Relaxed structures from a DFT study of interstitial H in amorphous In-Ga-Zn oxide (In:Ga:Zn = 2:1:3)

They can include metastable forms and reference structures, such as a clean host or a free molecule. Learned potentials proposed many of the starting structures, and made any amorphous part.

A periodic cell (Ga12HIn24O90Zn36, charge -1), relaxed in r2SCAN:
163
Lattice="12.759 0 0 0 12.759 0 0 0 12.759" pbc="T T T"
O 10 3.655 0.029
O 3.195 2.209 0.138
Zn 4.624 3.511 0.115
O 7.292 4.691 0.177
Zn 9.286 0.27 0.337
O 5.51 0.55 0.394
Zn 10.576 5.559 0.523
Ga 12.078 9.18 0.597
Zn 1.257 11.598 0.554
Zn 11.597 2.707 0.734
O 3.417 4.969 0.666
Zn 6.409 11.553 0.693
Ga 8.365 3.357 0.803
O 10.897 10.585 0.883
In 1.307 5.008 1.093
O 0.934 9.787 1.09
O 6.024 7.138 1.196
O 11.438 7.71 1.445
Zn 2.285 8.534 1.39
O 5.252 10.14 1.388
Zn 1.768 1.939 1.452
O 12.056 4.661 1.514
O 1.004 0.239 1.794
Zn 6.341 5.316 1.771
Zn 9.492 7.959 1.783
O 9.232 6.048 1.877
O 5.401 3.457 1.958
O 1.618 6.821 2.198
O 9.396 12.564 2.195
In 5.825 1.396 2.325
Zn 5.809 8.558 2.442
H 7.935 12.436 2.45
O 8.163 2.548 2.456
O 6.934 12.307 2.472
Ga 10.235 10.981 2.557
O 11.52 2.09 2.677
O 1.703 3.577 2.677
O 3.712 1.373 2.987
Zn 12.51 7.364 2.977
O 3.497 8.654 3.008
O 9.282 9.47 2.975
Zn 4.326 10.658 3.036
Zn 9.747 1.484 3.057
In 3.723 3.572 3.22
Zn 12.613 0.503 3.294
In 11.791 4.079 3.521
Ga 2.957 6.91 3.464
Ga 8.865 5.691 3.593
O 7.121 5.038 3.658
O 2.638 11.236 3.698
O 4.197 5.622 3.781
O 11.324 11.655 3.925
O 0.185 8.966 4.003
O 6.592 8.177 4.124
Ga 2.816 0.251 4.165
O 12.313 5.968 4.226
O 6.297 1.393 4.401
O 9.706 4.269 4.511
Zn 5.979 6.382 4.469
In 7.814 2.985 4.578
In 6.104 11.828 4.553
O 1.186 0.988 4.739
O 9.317 6.992 4.785
In 2.085 9.492 4.784
In 8.498 8.911 4.899
O 9.39 1.433 5.011
Ga 11.949 10.129 4.973
O 2.33 7.224 5.158
O 8.014 11.118 5.164
O 12.337 3.332 5.337
O 3.611 3.35 5.369
In 1.554 3.033 5.67
In 9.799 12.15 5.657
O 3.682 0.302 5.824
O 10.364 9.915 5.86
O 0.538 10.943 5.898
Zn 10.909 2.25 6.008
Zn 3.593 5.502 5.964
In 0.521 6.432 5.978
Zn 9.995 5.723 6.078
In 5.19 1.821 6.178
O 6.719 3.31 6.311
O 5.349 6.314 6.349
O 5.488 10.114 6.351
Zn 0.659 0.075 6.488
O 11.44 0.381 6.616
Zn 5.703 8.248 6.694
O 2.758 9.633 6.724
O 1.901 5.02 6.855
O 7.775 8.601 6.926
O 12.737 8.281 6.999
O 6.115 12.634 6.995
O 11.55 5.808 7.148
In 3.9 11.325 7.062
Zn 6.668 5.006 7.15
In 7.31 10.802 7.215
O 0.987 2.112 7.454
O 8.559 5.527 7.529
In 0.955 10.007 7.786
O 9.257 11.627 7.771
O 10.691 2.835 7.872
Zn 10.332 9.905 7.882
O 1.989 12.193 8.059
O 4.568 1.857 8.235
Ga 11.774 7.271 8.223
Zn 8.296 7.369 8.353
Zn 9.397 4.075 8.465
In 10.907 0.094 8.642
Ga 12.377 2.784 8.622
In 2.533 1.46 8.664
O 10.205 8.112 8.747
O 5.34 8.162 8.689
O 11.877 10.871 8.685
Zn 5.558 0.214 8.822
O 5.82 4.976 8.939
Zn 1.818 5.059 8.909
O 7.196 10.318 9.223
O 4.338 11.152 9.204
Ga 4.905 6.556 9.389
Zn 4.715 3.392 9.485
O 0.258 6.855 9.474
O 12.383 1.225 9.61
O 0.203 4.143 9.616
O 2.785 3.421 9.693
O 1.651 9.644 9.727
Ga 5.505 9.76 9.65
O 3.108 6.342 9.751
O 9.449 0.72 9.993
O 8.73 3.593 10.172
O 7.986 6.94 10.329
In 2.292 11.518 10.297
In 8.257 11.765 10.276
O 6.525 0.162 10.362
O 2.74 0.778 10.604
O 9.845 10.268 10.691
Zn 11.829 10.629 10.655
In 7.148 4.846 10.824
Zn 12.35 5.468 10.808
In 9.948 7.949 10.902
In 1.189 8.025 10.915
Ga 9.516 2.217 11.196
O 5.625 3.256 11.204
O 5.441 6.335 11.209
Zn 2.068 2.699 11.335
O 5.683 9.374 11.433
Zn 12.556 0.893 11.532
O 10.74 6.149 11.478
O 12.043 8.832 11.524
O 0.389 11.803 11.474
Zn 6.391 1.509 11.64
In 3.418 6.261 11.878
O 1.181 6.039 11.971
In 6.811 7.729 12.097
O 10.773 1.208 12.291
O 2.908 8.268 12.287
O 3.065 11.381 12.331
Zn 3.743 0.44 12.371
O 8.056 11.637 12.447
O 8.123 1.826 12.46
O 0.547 2.515 12.515
Zn 4.158 9.811 12.523
Zn 9.299 10.219 12.594
O 8.753 8.369 12.704

A periodic cell (Ga12HIn24O90Zn36, charge -1), relaxed in HSE06:
163
Lattice="12.759 0 0 0 12.759 0 0 0 12.759" pbc="T T T"
O 10.008 3.654 0.045
O 3.194 2.197 0.121
Zn 4.609 3.512 0.124
O 7.298 4.666 0.178
Zn 9.288 0.265 0.341
O 5.5 0.557 0.402
Zn 10.579 5.55 0.53
Zn 1.252 11.593 0.543
O 3.407 4.984 0.619
Ga 12.066 9.19 0.618
Zn 11.605 2.711 0.725
Zn 6.411 11.567 0.711
Ga 8.381 3.348 0.807
O 10.88 10.584 0.901
In 1.322 5.038 1.1
O 0.933 9.782 1.079
O 6.059 7.139 1.182
Zn 1.757 1.945 1.423
Zn 2.285 8.53 1.386
O 5.246 10.148 1.383
O 12.081 4.668 1.519
O 11.435 7.729 1.471
O 1.007 0.241 1.781
Zn 6.369 5.315 1.765
Zn 9.486 7.962 1.778
O 9.236 6.05 1.887
O 5.379 3.45 1.973
O 1.626 6.828 2.21
O 9.399 12.575 2.198
In 5.784 1.392 2.333
Zn 5.802 8.552 2.425
H 7.94 12.481 2.438
O 8.188 2.572 2.467
O 6.946 12.349 2.464
O 1.73 3.582 2.636
Ga 10.213 10.986 2.569
O 11.529 2.102 2.673
O 3.712 1.366 3.016
Zn 12.515 7.37 2.995
O 3.516 8.65 2.989
O 9.262 9.475 2.978
Zn 9.759 1.492 3.065
Zn 4.325 10.655 3.057
In 3.715 3.561 3.237
Zn 12.635 0.522 3.288
In 11.795 4.087 3.517
Ga 2.955 6.933 3.481
Ga 8.864 5.689 3.596
O 7.121 5.044 3.657
O 2.632 11.232 3.728
O 4.164 5.619 3.814
O 11.302 11.659 3.933
O 0.173 8.988 4.007
O 6.588 8.179 4.117
Ga 2.828 0.242 4.198
O 12.336 5.96 4.233
O 6.297 1.401 4.393
O 9.711 4.273 4.506
Zn 5.977 6.385 4.472
In 6.128 11.828 4.527
In 7.813 2.98 4.568
O 1.197 0.983 4.753
O 9.304 6.992 4.785
In 2.056 9.507 4.797
In 8.489 8.907 4.895
O 9.387 1.434 5.013
Ga 11.934 10.144 4.974
O 2.306 7.274 5.152
O 8.017 11.121 5.162
O 12.351 3.307 5.307
O 3.593 3.33 5.369
In 1.549 3.027 5.688
In 9.792 12.156 5.66
O 3.681 0.302 5.86
Zn 3.607 5.474 5.946
O 10.355 9.911 5.854
O 0.513 10.943 5.915
Zn 10.906 2.256 6.012
In 0.529 6.449 5.979
Zn 9.998 5.728 6.077
In 5.217 1.789 6.185
O 6.721 3.297 6.292
O 5.36 6.297 6.352
O 5.489 10.102 6.403
Zn 0.647 0.073 6.494
O 11.425 0.385 6.624
Zn 5.724 8.236 6.716
O 2.736 9.658 6.723
O 1.903 5.03 6.83
O 7.791 8.605 6.927
O 12.75 8.286 7.013
O 6.138 12.639 6.992
O 11.562 5.839 7.134
In 3.904 11.312 7.057
Zn 6.675 4.984 7.155
In 7.311 10.807 7.204
O 0.999 2.117 7.469
O 8.565 5.517 7.53
O 9.256 11.626 7.746
In 0.948 10.012 7.792
O 10.705 2.873 7.861
Zn 10.325 9.901 7.872
O 1.983 12.193 8.067
O 4.581 1.845 8.23
Ga 11.786 7.279 8.23
Zn 8.318 7.358 8.351
Zn 9.391 4.068 8.486
In 10.89 0.079 8.636
In 2.557 1.446 8.642
Ga 12.378 2.786 8.625
O 5.355 8.143 8.703
O 11.864 10.873 8.685
Zn 5.566 0.192 8.822
O 10.213 8.107 8.762
Zn 1.84 5.032 8.892
O 5.84 4.96 8.951
O 7.186 10.347 9.21
O 4.338 11.146 9.191
Ga 4.926 6.537 9.394
Zn 4.723 3.374 9.492
O 0.252 6.889 9.496
O 12.336 1.229 9.599
O 0.205 4.159 9.594
Ga 5.508 9.756 9.632
O 2.79 3.394 9.673
O 3.134 6.306 9.736
O 1.627 9.656 9.734
O 9.435 0.699 9.983
O 8.723 3.583 10.188
O 7.988 6.923 10.341
In 2.274 11.522 10.29
In 8.242 11.76 10.293
O 6.53 0.169 10.366
O 2.736 0.768 10.579
O 9.83 10.262 10.688
Zn 11.818 10.619 10.651
In 7.141 4.832 10.84
Zn 12.372 5.483 10.808
In 9.944 7.932 10.909
In 1.163 8.053 10.939
Ga 9.502 2.192 11.188
O 5.625 3.253 11.213
O 5.443 6.328 11.213
Zn 2.071 2.675 11.319
O 5.683 9.358 11.411
Zn 12.536 0.887 11.515
O 10.754 6.154 11.486
O 12.029 8.84 11.547
O 0.379 11.803 11.466
Zn 6.397 1.507 11.653
In 3.407 6.277 11.849
O 1.183 6.068 11.98
In 6.812 7.727 12.081
O 10.758 1.211 12.275
O 2.904 8.272 12.275
O 3.061 11.378 12.305
Zn 3.745 0.431 12.353
O 8.129 1.823 12.467
O 0.54 2.497 12.489
Zn 4.17 9.816 12.508
O 8.058 11.63 12.452
Zn 9.299 10.21 12.587
O 8.749 8.364 12.691
